Relaxed structures from a DFT study of Ge on Hf's site in HfSiO4 (I41/amd)

They can include metastable forms, forms that only their symmetry keeps from distorting, and reference structures, such as a clean host or a free molecule. Many lattices were held, and may come from another functional. Learned potentials proposed many of the starting structures, and made any amorphous part.

A supercell with the defect (1 Ge, 29 Hf, 120 O and 30 Si atoms, charge -1, net moment 1 μB), relaxed in HSE06:
180
Lattice="9.8718 3.2906 8.9562 3.2906 -9.8718 -8.9562 -3.2906 9.8718 -8.9562" pbc="T T T"
O 0 0.431 -16.758
Si -0.001 1.645 -15.676
O 1.213 -1.639 -15.259
O 1.216 1.645 -14.599
Hf 3.288 1.643 -14.183
O 3.298 -0.432 -13.768
O 0 3.72 -13.151
Si 3.3 -1.642 -12.683
Hf 0.002 1.654 -12.674
O 2.073 -4.934 -12.277
O 2.086 1.634 -12.285
O 4.508 1.649 -12.276
O 2.084 -1.642 -11.603
O 4.514 -1.641 -11.602
Ge 0 4.921 -11.428
Si 3.29 -4.936 -11.203
Si 3.292 1.647 -11.195
O 0.001 0.424 -10.767
O 6.585 0.433 -10.783
O 0.002 2.833 -10.845
O 6.578 2.858 -10.783
O 3.288 -6.149 -10.12
O 3.293 -3.722 -10.12
O 3.293 0.431 -10.115
O 3.294 2.853 -10.109
Hf 3.281 -8.231 -9.703
Hf 3.3 -1.641 -9.702
Si 6.581 1.646 -9.701
Si 0.002 1.673 -9.714
Hf 3.231 4.935 -9.696
O 1.217 -1.647 -9.291
O 5.376 -1.646 -9.289
O 5.358 4.935 -9.303
O -1.298 4.934 -9.133
O 1.298 4.934 -9.132
O 5.37 -4.937 -8.634
O 5.369 1.638 -8.619
O 1.213 1.666 -8.623
O 7.794 1.653 -8.619
O -1.212 8.208 -8.622
Hf 3.291 -4.936 -8.23
Si 6.599 -1.645 -8.216
Hf 3.289 1.653 -8.209
Si 0 4.936 -8.202
Si 6.564 4.936 -8.216
O 3.287 -7.014 -7.805
O 3.294 -2.858 -7.804
O 3.291 -0.431 -7.802
O 3.337 3.709 -7.773
O 3.337 6.162 -7.774
O 6.591 -2.86 -7.134
O 6.592 -0.433 -7.13
O 0 3.724 -7.09
O 6.571 3.724 -7.13
O 0 6.149 -7.091
O 6.571 6.151 -7.134
Hf 6.585 -4.937 -6.723
Si 3.292 -1.644 -6.719
Hf 6.582 1.645 -6.717
Hf -0.001 1.662 -6.718
Si 3.304 4.936 -6.713
Hf 0.001 8.211 -6.718
O 2.075 -4.936 -6.341
O 4.505 -4.938 -6.341
O 2.078 1.638 -6.303
O 4.507 1.629 -6.299
O 8.656 1.661 -6.299
O 2.08 8.229 -6.305
O 4.509 8.24 -6.3
O 2.074 -1.643 -5.644
O 4.508 -1.642 -5.643
O 8.652 -1.646 -5.62
O 2.088 4.935 -5.632
O 4.51 4.937 -5.62
O 8.656 4.935 -5.642
Si 3.29 -4.933 -5.269
Hf 6.577 -1.647 -5.223
Si 3.291 1.637 -5.221
Si 9.872 1.653 -5.222
Hf 0 4.936 -5.234
Hf 6.584 4.938 -5.224
Si 3.293 8.229 -5.223
O 6.563 -6.15 -4.821
O 6.561 -3.726 -4.821
O -0.008 0.432 -4.812
O 6.586 0.433 -4.813
O -0.004 2.858 -4.801
O 6.577 2.858 -4.813
O 0.005 7.014 -4.801
O 6.599 7.016 -4.822
O 3.291 -3.715 -4.199
O 9.867 -3.724 -4.143
O 3.287 0.428 -4.134
O 9.872 0.437 -4.143
O 3.29 2.854 -4.144
O 9.876 2.862 -4.135
O 3.295 7.015 -4.143
O 3.292 9.443 -4.142
Si 6.556 -4.939 -3.733
Hf 3.29 -1.658 -3.714
Hf 9.869 -1.644 -3.736
Si -0.01 1.642 -3.727
Si 6.582 1.646 -3.731
Hf 3.293 4.934 -3.736
Si 6.606 8.227 -3.734
O 1.204 -1.633 -3.329
O 5.374 -1.633 -3.328
O 7.795 -1.649 -3.315
O 1.217 4.935 -3.321
O 5.368 4.939 -3.316
O 7.789 4.926 -3.328
O 7.782 -4.937 -2.668
O 5.368 1.645 -2.65
O 7.795 1.646 -2.65
O 5.38 8.228 -2.669
O 5.352 -4.942 -2.64
O 1.206 1.642 -2.647
O 7.81 8.222 -2.64
Hf 9.847 -4.936 -2.235
Si 6.579 -1.646 -2.237
Hf 3.287 1.638 -2.239
Hf 9.876 1.653 -2.238
Si 6.584 4.936 -2.237
Hf 3.316 8.226 -2.235
O 3.29 -2.828 -1.887
O 9.865 -2.857 -1.831
O 3.289 -0.418 -1.808
O 9.868 -0.428 -1.832
O 3.294 3.72 -1.832
O 3.297 6.148 -1.831
O 6.579 -2.853 -1.152
O 6.578 -0.429 -1.158
O 6.586 3.719 -1.159
O 6.581 6.143 -1.151
O 6.579 10.308 -1.153
Si 3.289 -1.669 -0.758
Si 9.866 -1.642 -0.752
Si 3.297 4.933 -0.752
Hf 6.581 1.645 -0.745
Hf 6.641 8.226 -0.74
O 11.077 -4.936 -0.333
O 2.073 1.65 -0.335
O 4.504 1.648 -0.335
O 8.659 1.643 -0.335
O 4.514 8.227 -0.347
O 4.5 -1.662 0.335
O 8.656 -1.637 0.333
O 11.083 -1.644 0.322
O 4.506 4.928 0.334
O 8.662 4.956 0.333
Hf 6.576 -1.653 0.746
Si 3.288 1.641 0.744
Si 9.874 1.65 0.745
Hf 6.586 4.944 0.746
Hf 6.584 11.509 0.747
O 6.58 0.432 1.157
O 6.584 2.859 1.157
O 6.535 7 1.182
O 6.535 9.454 1.182
O 3.29 0.428 1.824
O 9.872 0.435 1.824
O 3.291 2.856 1.824
O 9.872 2.865 1.823
Hf 9.868 -1.644 2.233
Si 6.582 1.645 2.238
Si 6.568 8.227 2.243
O 5.363 4.923 2.656
O 7.792 4.934 2.651
O 5.368 1.646 3.319
O 7.795 1.645 3.319
O 7.784 8.227 3.324
Hf 9.876 1.648 3.73
Si 6.578 4.933 3.733
O 9.892 -0.432 4.136
O 6.58 3.72 4.814
Hf 6.582 1.645 5.225
O 8.655 1.641 5.637
O 8.648 4.931 6.311
Si 9.871 1.644 6.717
O 9.87 2.859 7.797
